Relaxed point defects in BaSr3B8S16 (P222)

Each is one defect in a periodic cell, named by the atoms that it adds and removes. Nearby atoms may have rearranged, and its site needn't be the most stable one. Unless it was free, the lattice is the bulk crystal's, which may come from another functional.

One S vacancy (B16Ba2S31Sr6, charge +2), loosely relaxed in r2SCAN:
55
Lattice="-10.4118 0 0 -5.2059 -10.3848 0 -5.2059 0 10.4111" pbc="T T T"
Ba -10.391 -0.053 0.043
Ba -5.195 -0.029 0.034
Sr -7.754 -5.077 0.106
Sr -2.628 -5.116 0.083
S -11.719 -7.713 1.211
S -6.528 -7.718 1.206
S -9.101 -2.647 1.226
S -3.911 -2.642 1.223
B -10.414 -7.704 2.646
S -14.305 -6.309 2.641
S -9.094 -6.302 2.61
S -11.737 -4.07 2.632
S -14.334 -9.17 2.684
S -9.129 -9.169 2.664
B -13.017 -7.765 2.661
B -7.813 -7.763 2.652
B -5.211 -7.712 2.652
S -6.523 -4.063 2.661
B -10.417 -2.674 2.651
B -5.209 -2.66 2.662
B -13.022 -2.608 2.654
B -7.813 -2.602 2.668
S -11.706 -1.208 2.664
S -6.499 -1.196 2.67
S -11.711 -7.752 4.089
S -6.509 -7.766 4.086
S -9.124 -2.629 4.089
S -3.908 -2.613 4.089
Sr -13.041 -5.113 5.144
Sr -10.403 -0.109 5.143
Sr -7.855 -5.139 5.162
Sr -5.157 -0.066 5.156
S -11.699 -2.647 6.346
S -6.49 -2.641 6.339
S -14.315 -7.81 6.42
S -9.136 -7.738 6.38
B -12.755 -7.785 7.42
B -15.901 -7.734 7.387
S -16.935 -9.18 7.695
S -11.696 -9.197 7.72
S -9.119 -1.206 7.749
B -7.868 -7.758 7.812
B -10.379 -7.704 7.835
S -16.922 -6.308 7.769
S -11.769 -6.322 7.805
S -14.282 -4.101 7.812
S -9.079 -4.082 7.802
B -15.613 -2.698 7.777
B -10.399 -2.681 7.777
B -13.003 -2.625 7.776
B -7.792 -2.614 7.768
S -14.325 -1.226 7.753
S -11.705 -2.65 9.214
S -6.507 -2.669 9.209
S -9.108 -7.708 9.259

One S vacancy (B16Ba2S31Sr6, charge +1, atomic moments summing to 0.4 μB), loosely relaxed in r2SCAN:
55
Lattice="-10.4118 0 0 -5.2059 -10.3848 0 -5.2059 0 10.4111" pbc="T T T"
Ba -10.345 -10.323 0.007
Sr -7.758 -5.151 0.048
Sr -2.607 -5.161 0.041
Ba -10.403 0.001 0.027
S -11.708 -7.72 1.208
S -6.526 -7.729 1.207
S -9.103 -2.655 1.219
S -3.901 -2.638 1.212
B -5.207 -7.707 2.646
S -14.295 -6.307 2.626
S -9.089 -6.302 2.613
S -11.736 -4.07 2.633
S -6.524 -4.065 2.644
B -5.205 -2.662 2.647
S -6.489 -1.195 2.649
S -14.333 -9.168 2.66
S -9.127 -9.168 2.661
B -13.011 -7.766 2.652
B -7.806 -7.765 2.656
B -10.414 -7.703 2.651
B -10.411 -2.674 2.652
B -13.019 -2.607 2.651
B -7.808 -2.602 2.655
S -11.698 -1.206 2.658
S -6.502 -7.757 4.086
S -11.712 -7.749 4.087
S -9.112 -2.622 4.084
S -3.909 -2.613 4.082
Sr -13.022 -5.159 5.182
Sr -7.834 -5.179 5.196
Sr -10.416 -0.054 5.162
Sr -5.194 -0.018 5.187
S -14.335 -7.78 6.321
S -11.701 -2.636 6.341
S -6.487 -2.642 6.334
S -9.143 -7.752 6.383
B -15.763 -7.751 7.501
B -12.937 -7.798 7.54
S -16.908 -9.194 7.733
S -14.328 -1.218 7.748
S -9.115 -1.212 7.735
S -11.744 -9.192 7.759
B -7.84 -7.775 7.807
B -10.431 -7.713 7.825
S -16.909 -6.335 7.795
S -11.812 -6.339 7.83
S -14.282 -4.089 7.813
S -9.08 -4.084 7.797
B -15.609 -2.692 7.775
B -10.399 -2.682 7.769
B -13.003 -2.615 7.772
B -7.794 -2.619 7.762
S -9.12 -7.721 9.243
S -6.508 -2.66 9.206
S -11.703 -2.632 9.21

One Ba vacancy (B16BaS32Sr6, charge -2), loosely relaxed in r2SCAN:
55
Lattice="-10.4118 0 0 -5.2059 -10.3848 0 -5.2059 0 10.4111" pbc="T T T"
Sr -7.807 -5.189 0.013
Ba -5.204 -0.005 0.009
S -6.532 -7.76 1.196
S -11.712 -7.716 1.225
S -3.906 -2.668 1.224
S -9.086 -2.625 1.196
S -14.344 -9.181 2.599
B -7.792 -7.762 2.63
B -5.213 -7.739 2.593
S -14.301 -6.312 2.613
S -9.096 -6.299 2.637
S -11.729 -4.073 2.613
S -6.522 -4.086 2.638
B -10.406 -2.646 2.594
B -7.826 -2.624 2.628
S -11.688 -1.206 2.598
S -9.139 -9.166 2.691
B -13.042 -7.795 2.656
B -10.418 -7.704 2.663
B -5.2 -2.681 2.664
B -12.989 -2.591 2.654
S -6.48 -1.219 2.687
S -11.722 -7.766 4.093
S -6.497 -7.755 4.069
S -9.123 -2.633 4.068
S -3.898 -2.622 4.093
Sr -10.412 -0.004 5.118
Sr -13.015 -5.189 5.201
Sr -7.81 -5.192 5.203
Sr -5.209 -0.004 5.277
S -14.308 -7.768 6.306
S -9.122 -7.757 6.33
S -11.721 -2.621 6.306
S -6.495 -2.631 6.33
S -16.892 -9.163 7.705
B -12.988 -7.795 7.742
B -15.612 -7.7 7.735
B -10.419 -2.684 7.735
B -13.042 -2.59 7.743
S -9.138 -1.221 7.708
S -11.688 -9.18 7.801
B -7.827 -7.76 7.769
B -10.407 -7.736 7.805
S -16.934 -6.296 7.761
S -11.728 -6.31 7.785
S -14.302 -4.074 7.785
S -9.097 -4.087 7.761
B -15.624 -2.648 7.804
B -7.792 -2.624 7.77
S -14.341 -1.205 7.798
S -9.087 -7.756 9.202
S -14.317 -7.714 9.174
S -11.714 -2.666 9.174
S -6.533 -2.625 9.202
Sr -7.81 -5.19 10.384

One Ba vacancy (B16BaS32Sr6, charge -1, atomic moments summing to 0.7 μB), loosely relaxed in r2SCAN:
55
Lattice="-10.4118 0 0 -5.2059 -10.3848 0 -5.2059 0 10.4111" pbc="T T T"
Sr -7.805 -5.189 0.006
S -6.526 -7.755 1.197
S -11.708 -7.712 1.221
S -3.908 -2.67 1.222
S -9.093 -2.624 1.197
S -14.343 -9.174 2.606
B -13.033 -7.791 2.648
B -7.79 -7.771 2.631
B -5.211 -7.737 2.592
S -14.297 -6.315 2.601
S -9.089 -6.304 2.635
S -11.729 -4.063 2.606
S -6.528 -4.082 2.632
B -12.997 -2.59 2.645
B -10.409 -2.634 2.599
B -7.829 -2.621 2.629
S -11.693 -1.201 2.599
S -9.14 -9.163 2.691
B -10.418 -7.701 2.66
B -5.201 -2.682 2.661
S -6.482 -1.223 2.683
S -11.723 -7.764 4.087
S -6.497 -7.767 4.066
S -9.126 -2.62 4.065
S -3.899 -2.618 4.087
Sr -10.415 -0.007 5.14
Sr -13.019 -5.193 5.2
Sr -7.813 -5.191 5.2
Sr -5.208 -0.007 5.255
S -14.311 -7.768 6.31
S -9.124 -7.769 6.333
S -11.717 -2.62 6.31
S -6.489 -2.622 6.336
S -16.893 -9.165 7.713
B -12.997 -7.799 7.741
B -15.611 -7.699 7.742
B -10.419 -2.686 7.741
B -13.033 -2.591 7.747
S -9.133 -1.225 7.711
S -11.687 -9.177 7.792
B -7.83 -7.783 7.764
B -10.403 -7.732 7.814
S -16.941 -6.308 7.774
S -11.726 -6.32 7.798
S -14.309 -4.065 7.796
S -9.095 -4.085 7.773
B -15.627 -2.644 7.811
B -7.789 -2.615 7.768
S -14.336 -1.208 7.79
S -9.088 -7.759 9.205
S -14.317 -7.711 9.176
S -11.716 -2.672 9.176
S -6.533 -2.625 9.206
Sr -7.806 -5.185 10.397
Ba -10.408 -0.013 10.385

One Sr vacancy (B16Ba2S32Sr5, charge -2), loosely relaxed in r2SCAN:
55
Lattice="-10.4118 0 0 -5.2059 -10.3848 0 -5.2059 0 10.4111" pbc="T T T"
Ba -15.603 -10.365 0.035
S -11.72 -7.723 1.177
S -6.51 -7.714 1.191
S -9.104 -2.664 1.189
S -3.895 -2.667 1.174
S -9.126 -9.146 2.646
B -13.041 -7.776 2.61
B -10.413 -7.69 2.609
B -7.788 -7.728 2.649
S -14.29 -6.283 2.61
S -9.1 -6.28 2.6
S -11.736 -4.101 2.615
S -6.511 -4.103 2.593
B -7.828 -2.659 2.647
B -5.197 -2.695 2.613
B -12.989 -2.612 2.609
S -6.489 -1.243 2.643
S -14.344 -9.152 2.669
B -5.205 -7.704 2.652
B -10.41 -2.681 2.653
S -11.685 -1.236 2.677
S -11.708 -7.753 4.041
S -3.905 -2.629 4.045
S -6.511 -7.733 4.061
S -9.105 -2.648 4.06
Sr -13.013 -5.197 5.215
Sr -7.81 -5.192 5.194
Sr -5.2 -0.003 5.205
S -9.113 -7.754 6.35
S -14.307 -7.726 6.336
S -11.714 -2.653 6.339
S -6.499 -2.636 6.348
S -16.895 -9.146 7.729
B -15.612 -7.706 7.745
B -13.033 -7.726 7.749
B -12.994 -2.655 7.747
B -10.405 -2.689 7.741
S -9.133 -1.238 7.73
S -11.693 -9.14 7.759
B -18.198 -7.774 7.787
B -10.404 -7.684 7.784
S -16.937 -6.289 7.786
S -11.719 -6.279 7.796
S -14.306 -4.106 7.8
S -9.077 -4.104 7.786
B -15.617 -2.697 7.779
B -7.828 -2.611 7.783
S -14.331 -1.238 7.758
S -14.309 -7.707 9.21
S -9.105 -7.722 9.224
S -11.715 -2.665 9.202
S -6.509 -2.671 9.217
Ba -15.616 -10.374 10.347
Sr -13.008 -5.2 10.396
Sr -7.813 -5.191 10.402

One Sr vacancy (B16Ba2S32Sr5, charge -1, atomic moments summing to 0.7 μB), relaxed in r2SCAN:
55
Lattice="-10.4118 0 0 -5.2059 -10.3848 0 -5.2059 0 10.4111" pbc="T T T"
Ba -15.608 -10.377 0.016
S -11.721 -7.717 1.189
S -6.509 -7.71 1.194
S -9.101 -2.666 1.196
S -3.9 -2.667 1.184
B -13.026 -7.772 2.631
B -10.418 -7.692 2.622
B -7.784 -7.735 2.649
S -14.292 -6.294 2.624
S -9.096 -6.287 2.61
S -11.738 -4.09 2.627
S -6.522 -4.095 2.615
B -5.199 -2.692 2.623
B -13.003 -2.611 2.62
B -7.829 -2.642 2.65
S -14.337 -9.148 2.684
S -9.128 -9.144 2.658
B -5.21 -7.711 2.65
B -10.41 -2.674 2.651
S -11.691 -1.239 2.667
S -6.487 -1.236 2.652
S -11.704 -7.752 4.059
S -6.507 -7.743 4.062
S -9.112 -2.661 4.062
S -3.912 -2.634 4.055
Sr -13.014 -5.194 5.206
Sr -7.809 -5.199 5.198
Sr -5.203 -0.001 5.206
S -9.114 -7.751 6.344
S -14.307 -7.738 6.333
S -11.715 -2.662 6.327
S -6.497 -2.641 6.343
S -16.897 -9.148 7.712
S -11.696 -9.143 7.749
B -15.608 -7.711 7.741
B -10.409 -2.681 7.726
B -12.99 -2.639 7.746
S -14.328 -1.238 7.746
S -9.126 -1.238 7.726
B -7.791 -7.777 7.775
B -13.034 -7.739 7.75
B -10.402 -7.689 7.779
S -16.93 -6.298 7.775
S -11.719 -6.286 7.787
S -14.3 -4.098 7.786
S -9.086 -4.091 7.772
B -15.617 -2.696 7.774
B -7.818 -2.609 7.78
S -14.312 -7.705 9.204
S -9.101 -7.711 9.215
S -11.711 -2.661 9.194
S -6.507 -2.663 9.213
Ba -15.611 -10.38 10.358
Sr -13.005 -5.19 10.399
Sr -7.808 -5.187 10.398

One B vacancy (B15Ba2S32Sr6, charge -3), relaxed in r2SCAN:
55
Lattice="-10.4118 0 0 -5.2059 -10.3848 0 -5.2059 0 10.4111" pbc="T T T"
S -11.702 -7.68 1.209
S -6.411 -7.691 1.237
S -9.109 -2.651 1.223
S -3.897 -2.617 1.198
S -9.076 -9.161 2.618
B -7.749 -7.755 2.628
B -10.358 -7.688 2.608
S -9.032 -6.291 2.603
S -11.742 -4.052 2.623
S -6.53 -4.052 2.628
B -13.018 -2.59 2.642
B -5.206 -2.648 2.628
S -14.288 -9.157 2.697
B -12.957 -7.756 2.673
B -15.564 -7.683 2.68
S -14.238 -6.288 2.651
B -10.412 -2.654 2.667
B -7.812 -2.594 2.662
S -11.688 -1.186 2.699
S -6.486 -1.183 2.652
S -11.611 -7.744 4.056
S -6.483 -7.724 4.085
S -9.113 -2.602 4.094
S -3.916 -2.616 4.071
Sr -10.378 -10.313 5.245
Sr -13.014 -5.293 5.269
Sr -7.797 -5.254 5.328
Sr -15.635 -10.173 5.411
S -14.094 -7.814 6.166
S -9.134 -7.74 6.311
S -6.547 -2.655 6.323
S -11.759 -2.601 6.327
S -17.274 -9.494 7.726
S -11.658 -9.203 7.719
S -14.433 -1.259 7.742
S -9.141 -1.22 7.743
B -18.12 -7.817 7.756
B -13.116 -7.798 7.76
B -10.412 -7.714 7.756
S -17.061 -6.264 7.795
S -11.721 -6.307 7.776
S -14.318 -4.104 7.778
S -9.181 -4.068 7.776
B -10.466 -2.652 7.76
B -5.252 -2.729 7.759
B -13.069 -2.613 7.755
B -7.86 -2.647 7.753
S -9.135 -7.728 9.21
S -6.563 -2.692 9.195
S -11.773 -2.637 9.196
S -14.045 -7.812 9.394
Ba -15.667 -10.22 10.237
Sr -13.012 -5.296 10.335
Sr -7.811 -5.26 10.271
Ba -10.444 -10.329 10.369

One B vacancy (B15Ba2S32Sr6, charge -2, atomic moments summing to 0.7 μB), relaxed in r2SCAN:
55
Lattice="-10.4118 0 0 -5.2059 -10.3848 0 -5.2059 0 10.4111" pbc="T T T"
S -11.716 -7.693 1.238
S -9.105 -2.626 1.209
S -3.895 -2.629 1.186
S -6.416 -7.685 1.258
S -9.097 -9.157 2.634
B -7.765 -7.755 2.643
B -10.377 -7.691 2.641
S -9.055 -6.293 2.62
S -11.732 -4.048 2.607
S -6.533 -4.046 2.626
B -13.015 -2.589 2.627
B -5.203 -2.649 2.619
S -6.477 -1.179 2.644
S -14.305 -9.157 2.731
B -12.98 -7.754 2.691
B -15.579 -7.679 2.701
S -14.251 -6.282 2.664
B -10.408 -2.642 2.65
B -7.81 -2.58 2.651
S -11.692 -1.18 2.682
S -11.657 -7.745 4.095
S -6.498 -7.731 4.104
S -9.115 -2.589 4.083
S -3.909 -2.615 4.06
Sr -10.36 -10.351 5.224
Sr -12.998 -5.221 5.244
Sr -7.81 -5.23 5.269
Sr -15.666 -10.247 5.373
S -9.137 -7.754 6.269
S -6.529 -2.67 6.312
S -11.738 -2.615 6.326
S -14.302 -7.66 6.385
S -17.282 -9.566 7.696
S -11.713 -9.145 7.666
B -18.122 -7.904 7.681
B -10.414 -7.686 7.711
S -16.949 -6.413 7.69
B -7.836 -2.652 7.743
S -14.428 -1.268 7.739
S -9.125 -1.233 7.734
S -11.717 -6.275 7.779
S -14.296 -4.11 7.782
S -9.141 -4.087 7.775
B -15.648 -2.743 7.752
B -10.443 -2.67 7.76
B -13.052 -2.614 7.758
B -13.109 -7.727 7.859
S -9.101 -7.712 9.142
S -6.546 -2.708 9.19
S -11.749 -2.643 9.191
S -14.013 -7.791 9.489
Ba -15.668 -10.252 10.244
Sr -18.182 -5.259 10.296
Ba -10.459 -10.32 10.352
Sr -12.983 -5.247 10.375

One interstitial S atom (B16Ba2S33Sr6, charge -2), loosely relaxed in r2SCAN:
57
Lattice="-10.4118 0 0 -5.2059 -10.3848 0 -5.2059 0 10.4111" pbc="T T T"
Ba -15.513 -10.194 0.099
Ba -10.38 -10.152 0.113
Sr -12.969 -5.418 0.105
Sr -8.079 -5.281 0.175
S -12.886 -8.729 0.766
S -10.555 -6.796 0.763
S -9.116 -2.59 1.311
S -3.908 -2.645 1.276
S -6.555 -7.654 1.389
B -13.19 -8.107 2.474
B -10.278 -7.381 2.505
S -14.315 -6.414 2.61
S -9.091 -9.014 2.718
S -11.744 -4.012 2.685
S -6.537 -4.04 2.714
B -5.213 -2.653 2.705
B -13.032 -2.575 2.709
B -10.427 -2.61 2.736
B -7.814 -2.571 2.739
S -11.734 -1.16 2.745
S -6.477 -1.188 2.72
B -15.677 -7.723 2.841
B -7.789 -7.638 2.887
S -14.584 -9.295 3.065
S -8.95 -6.11 3.083
S -11.742 -7.765 3.704
S -9.123 -2.568 4.174
S -3.92 -2.605 4.154
S -6.501 -7.68 4.294
Sr -10.365 -10.306 5.116
Sr -13.061 -5.237 5.089
Sr -7.681 -5.067 5.416
Sr -10.558 -0.053 5.408
S -14.4 -7.767 6.186
S -8.999 -7.739 6.186
S -11.688 -2.683 6.428
S -6.499 -2.51 6.43
S -11.639 -9.168 7.496
B -12.972 -7.79 7.477
B -10.412 -7.641 7.486
S -11.747 -6.28 7.482
B -15.565 -7.711 7.744
B -7.825 -7.733 7.739
S -16.913 -9.138 7.829
S -16.893 -6.303 7.847
S -14.306 -4.049 7.836
B -15.6 -2.617 7.849
B -13.001 -2.613 7.848
S -14.294 -1.177 7.796
S -9.044 -4.04 7.926
B -10.409 -2.679 7.891
B -7.789 -2.554 7.883
S -9.147 -1.185 7.871
S -14.086 -7.787 8.983
S -9.287 -7.596 8.986
S -11.729 -2.662 9.301
S -6.482 -2.607 9.297

One interstitial S atom (B16Ba2S33Sr6, charge -1, atomic moments summing to 0.6 μB), loosely relaxed in r2SCAN:
57
Lattice="-10.4118 0 0 -5.2059 -10.3848 0 -5.2059 0 10.4111" pbc="T T T"
Ba -15.489 -10.214 0.045
Ba -10.281 -10.296 0.075
Sr -8.012 -5.254 0.086
Sr -13.048 -5.229 0.07
S -12.722 -8.62 0.902
S -10.775 -6.946 0.851
S -6.535 -7.691 1.332
S -9.11 -2.609 1.29
S -3.904 -2.646 1.27
B -13.168 -8.012 2.606
B -10.299 -7.466 2.591
S -14.301 -6.39 2.633
S -9.107 -9.044 2.707
S -6.533 -4.056 2.689
S -11.738 -4.019 2.684
B -5.212 -2.664 2.702
B -13.022 -2.575 2.704
B -10.421 -2.617 2.72
B -7.81 -2.586 2.722
S -11.722 -1.159 2.711
S -6.477 -1.197 2.71
B -7.781 -7.675 2.81
B -5.264 -7.709 2.793
S -8.954 -6.139 2.943
S -14.555 -9.278 2.996
S -11.728 -7.748 3.839
S -3.914 -2.596 4.142
S -6.513 -7.69 4.241
S -9.118 -2.571 4.154
Sr -13.057 -5.208 5.142
Sr -10.379 -10.325 5.16
Sr -7.714 -5.087 5.353
Sr -10.558 -0.041 5.378
S -14.385 -7.773 6.228
S -9.033 -7.714 6.222
S -11.695 -2.674 6.404
S -6.498 -2.526 6.405
B -12.977 -7.79 7.549
S -11.635 -9.162 7.577
B -10.421 -7.629 7.557
S -11.764 -6.269 7.568
S -16.925 -9.128 7.845
B -15.579 -7.706 7.764
B -7.829 -7.712 7.754
S -16.899 -6.291 7.846
S -14.313 -4.049 7.827
B -15.606 -2.617 7.829
B -13.002 -2.613 7.826
B -7.793 -2.552 7.847
S -14.294 -1.18 7.781
S -9.149 -1.186 7.825
S -9.05 -4.039 7.887
B -10.411 -2.677 7.856
S -14.125 -7.792 9.041
S -9.259 -7.579 9.041
S -11.726 -2.665 9.28
S -6.492 -2.58 9.275

One interstitial Ba atom (B16Ba3S32Sr6, charge +2), relaxed in r2SCAN:
57
Lattice="-10.4118 0 0 -5.2059 -10.3848 0 -5.2059 0 10.4111" pbc="T T T"
Sr -7.797 -5.267 0.026
S -6.633 -7.852 1.196
S -11.713 -7.712 1.193
S -9.153 -2.779 1.227
S -3.912 -2.643 1.184
S -14.396 -6.38 2.37
B -5.256 -7.808 2.543
S -14.343 -9.22 2.635
B -13.075 -7.775 2.556
S -6.484 -4.088 2.603
B -10.449 -2.748 2.645
B -7.84 -2.688 2.634
B -5.238 -2.6 2.596
B -2.65 -2.563 2.635
S -11.674 -1.247 2.63
S -6.599 -1.222 2.622
S -9.209 -9.179 2.721
B -7.85 -7.83 2.691
B -10.463 -7.708 2.658
S -9.098 -6.308 2.7
S -11.848 -4.11 2.669
S -3.962 -2.414 4.028
S -6.481 -7.826 4.06
S -11.829 -7.715 4.067
S -9.136 -2.739 4.104
Sr -10.525 -10.348 5.207
Ba -13.992 -5.227 5.204
Sr -10.594 -5.224 5.189
Sr -7.383 -5.22 5.195
Sr -10.527 -0.112 5.184
S -9.14 -7.711 6.276
S -11.837 -2.739 6.312
S -6.487 -2.622 6.317
S -14.376 -8.046 6.35
B -13.064 -7.888 7.741
B -7.846 -7.758 7.745
B -10.457 -7.696 7.736
S -11.852 -6.336 7.708
S -9.105 -4.139 7.679
B -10.471 -2.742 7.72
B -7.862 -2.614 7.685
S -9.221 -1.268 7.658
S -14.345 -1.228 7.747
S -17.02 -9.226 7.755
S -11.676 -9.201 7.753
B -15.655 -7.849 7.782
S -16.897 -6.36 7.772
B -13.082 -2.674 7.827
B -5.265 -2.641 7.835
S -14.408 -4.07 8.005
S -14.328 -7.803 9.192
S -9.159 -7.657 9.155
S -11.72 -2.734 9.188
S -6.644 -2.586 9.18
Sr -7.79 -5.17 10.341
Ba -15.559 -0.034 10.384
Ba -10.438 -0.039 10.384

One interstitial Ba atom (B16Ba3S32Sr6, charge +1, atomic moments summing to 0.4 μB), relaxed in r2SCAN:
57
Lattice="-10.4118 0 0 -5.2059 -10.3848 0 -5.2059 0 10.4111" pbc="T T T"
Sr -7.834 -5.261 0.009
S -6.63 -7.849 1.17
S -11.735 -7.715 1.178
S -9.175 -2.746 1.194
S -3.915 -2.636 1.166
S -14.412 -6.396 2.398
B -5.27 -7.828 2.543
S -6.518 -4.059 2.531
S -14.347 -9.239 2.631
B -13.082 -7.786 2.559
B -10.467 -7.727 2.631
S -11.833 -4.091 2.642
B -10.46 -2.717 2.63
B -7.855 -2.662 2.594
B -5.255 -2.601 2.567
B -2.661 -2.564 2.63
S -11.702 -1.226 2.642
S -6.602 -1.201 2.61
S -9.22 -9.208 2.687
B -7.859 -7.858 2.659
S -9.101 -6.339 2.657
S -6.514 -7.889 4.031
S -11.81 -7.747 4.048
S -3.989 -2.443 4.011
S -9.138 -2.699 4.07
Sr -10.506 -10.349 5.198
Ba -13.797 -5.23 5.19
Sr -10.475 -5.225 5.189
Sr -7.195 -5.222 5.187
Sr -10.505 -0.109 5.189
S -9.141 -7.752 6.31
S -11.81 -2.706 6.332
S -6.516 -2.558 6.349
S -14.4 -8.015 6.368
S -11.701 -9.223 7.741
B -13.072 -7.889 7.748
S -11.836 -6.357 7.739
S -9.103 -4.107 7.722
B -10.469 -2.722 7.749
B -7.864 -2.585 7.722
S -9.223 -1.238 7.694
S -17.018 -9.249 7.768
B -15.668 -7.85 7.81
B -7.855 -7.786 7.78
B -10.462 -7.728 7.752
S -16.928 -6.39 7.841
B -13.083 -2.658 7.823
B -5.272 -2.617 7.835
S -14.345 -1.206 7.752
S -14.417 -4.049 7.979
S -14.329 -7.813 9.212
S -9.175 -7.692 9.185
S -11.74 -2.731 9.203
S -6.634 -2.591 9.209
Sr -7.827 -5.178 10.361
Ba -15.597 -0.036 10.384
Ba -10.465 -0.037 10.388

One interstitial Sr atom (B16Ba2S32Sr7, charge +2), relaxed in r2SCAN:
57
Lattice="-10.4118 0 0 -5.2059 -10.3848 0 -5.2059 0 10.4111" pbc="T T T"
Sr -7.805 -5.198 0.01
S -11.69 -7.744 1.189
S -6.545 -7.714 1.211
S -9.055 -2.683 1.213
S -3.912 -2.662 1.19
S -14.259 -6.318 2.527
S -11.751 -4.088 2.524
S -14.347 -9.177 2.612
B -13.007 -7.8 2.598
B -10.414 -7.762 2.638
B -5.192 -7.702 2.579
B -10.412 -2.701 2.579
B -13.007 -2.612 2.595
B -5.186 -2.65 2.643
S -11.672 -1.228 2.615
S -9.086 -9.171 2.679
B -7.801 -7.744 2.675
S -9.129 -6.295 2.674
S -6.479 -4.113 2.674
B -7.8 -2.659 2.677
S -6.509 -1.237 2.685
S -11.742 -7.847 4.052
S -6.447 -7.698 4.086
S -9.159 -2.705 4.085
S -3.857 -2.572 4.055
Sr -14.979 -5.206 5.173
Sr -11.075 -5.208 5.181
Sr -7.813 -5.206 5.178
Sr -10.393 -0.01 5.159
Sr -5.195 -0.017 5.199
S -14.256 -7.832 6.291
S -9.15 -7.708 6.264
S -6.453 -2.71 6.259
S -11.747 -2.561 6.292
S -16.911 -9.171 7.657
S -11.666 -9.179 7.735
B -15.589 -7.754 7.702
B -7.791 -7.754 7.669
S -16.884 -6.294 7.67
S -9.134 -4.113 7.674
B -7.808 -2.661 7.672
B -13.014 -2.606 7.747
B -10.422 -2.647 7.705
S -14.352 -1.231 7.733
S -9.093 -1.237 7.665
B -12.996 -7.796 7.753
B -10.401 -7.709 7.775
S -11.738 -6.321 7.835
S -14.263 -4.092 7.814
B -15.607 -2.709 7.765
S -9.043 -7.732 9.138
S -6.551 -2.694 9.134
S -14.319 -7.741 9.156
S -11.699 -2.658 9.155
Sr -7.806 -5.206 10.327
Ba -10.404 -0.019 10.367
Ba -5.21 -0.013 10.364

One interstitial Sr atom (B16Ba2S32Sr7, charge +1, atomic moments summing to 0.4 μB), loosely relaxed in r2SCAN:
57
Lattice="-10.4118 0 0 -5.2059 -10.3848 0 -5.2059 0 10.4111" pbc="T T T"
Sr -7.801 -5.201 0.017
S -11.693 -7.754 1.167
S -6.544 -7.735 1.185
S -9.058 -2.672 1.188
S -3.906 -2.649 1.167
S -14.267 -6.345 2.499
S -11.746 -4.062 2.5
S -14.342 -9.201 2.603
B -13.009 -7.815 2.581
B -10.414 -7.78 2.619
B -5.194 -7.725 2.558
S -9.118 -6.324 2.641
S -6.483 -4.086 2.644
B -10.409 -2.682 2.564
B -5.188 -2.628 2.619
B -2.593 -2.593 2.581
S -11.672 -1.206 2.609
S -9.092 -9.197 2.663
B -7.802 -7.769 2.652
B -7.8 -2.639 2.652
S -6.51 -1.212 2.661
S -11.737 -7.869 4.027
S -3.866 -2.543 4.027
S -6.455 -7.735 4.058
S -9.147 -2.673 4.06
Sr -14.897 -5.205 5.17
Sr -11.132 -5.208 5.174
Sr -7.82 -5.207 5.17
Sr -10.398 -0.012 5.152
Sr -5.199 -0.014 5.188
S -14.272 -7.861 6.32
S -9.147 -7.74 6.288
S -6.455 -2.677 6.286
S -11.737 -2.54 6.318
S -16.917 -9.194 7.677
S -11.673 -9.201 7.744
B -15.596 -7.774 7.726
B -7.798 -7.773 7.691
S -16.896 -6.322 7.702
S -9.122 -4.087 7.705
B -10.417 -2.631 7.725
B -7.804 -2.64 7.692
S -14.342 -1.208 7.741
S -9.091 -1.214 7.68
B -13.002 -7.812 7.768
B -10.405 -7.727 7.789
S -14.269 -4.064 7.845
B -15.605 -2.686 7.783
B -13.01 -2.592 7.764
S -11.739 -6.346 7.855
S -14.319 -7.75 9.181
S -9.053 -7.741 9.161
S -11.698 -2.651 9.178
S -6.547 -2.676 9.158
Sr -7.803 -5.202 10.333
Ba -10.401 -0.011 10.38
Ba -5.204 -0.013 10.386

One interstitial B atom (B17Ba2S32Sr6, charge +3), loosely relaxed in r2SCAN:
57
Lattice="-10.4118 0 0 -5.2059 -10.3848 0 -5.2059 0 10.4111" pbc="T T T"
S -11.771 -7.653 1.104
S -6.575 -7.503 1.221
S -3.853 -2.732 1.268
S -9.016 -2.467 1.305
B -13.172 -7.741 2.427
S -14.17 -9.391 2.536
B -10.423 -7.839 2.492
S -9.099 -9.233 2.572
S -14.316 -6.247 2.608
S -11.642 -4.066 2.623
B -7.897 -7.755 2.657
B -5.553 -7.102 2.659
S -9.234 -6.37 2.693
S -6.55 -3.956 2.653
B -4.88 -3.196 2.685
B -12.916 -2.637 2.699
B -10.365 -2.617 2.702
B -7.803 -2.428 2.776
S -11.697 -1.184 2.753
S -6.533 -0.95 3.061
B -12.576 -9.799 3.212
S -11.847 -8.191 3.899
S -6.545 -7.643 4.077
S -3.836 -2.818 4.128
S -9.1 -2.58 4.167
Sr -12.9 -5.233 5.331
Sr -7.833 -5.125 5.304
Sr -10.393 -0.031 5.345
Sr -4.848 -0.104 5.452
S -14.324 -7.765 6.302
S -9.138 -7.718 6.32
S -11.697 -2.63 6.381
S -6.463 -2.59 6.372
S -16.937 -9.183 7.704
S -11.703 -9.193 7.67
B -13.029 -7.797 7.744
B -7.827 -7.766 7.75
B -15.631 -7.731 7.743
B -10.428 -7.722 7.771
S -16.936 -6.323 7.767
S -11.753 -6.333 7.84
S -14.294 -4.107 7.769
S -9.071 -4.079 7.78
B -15.596 -2.695 7.814
B -12.981 -2.666 7.83
B -10.388 -2.692 7.808
B -7.783 -2.616 7.792
S -9.107 -1.219 7.82
S -14.277 -1.251 7.917
S -14.331 -7.782 9.182
S -9.115 -7.757 9.199
S -6.497 -2.701 9.238
S -11.682 -2.754 9.253
Ba -10.632 -10.374 10.34
Sr -7.805 -5.177 10.269
Ba -10.55 -0.049 10.337
Sr -13.213 -5.117 10.354
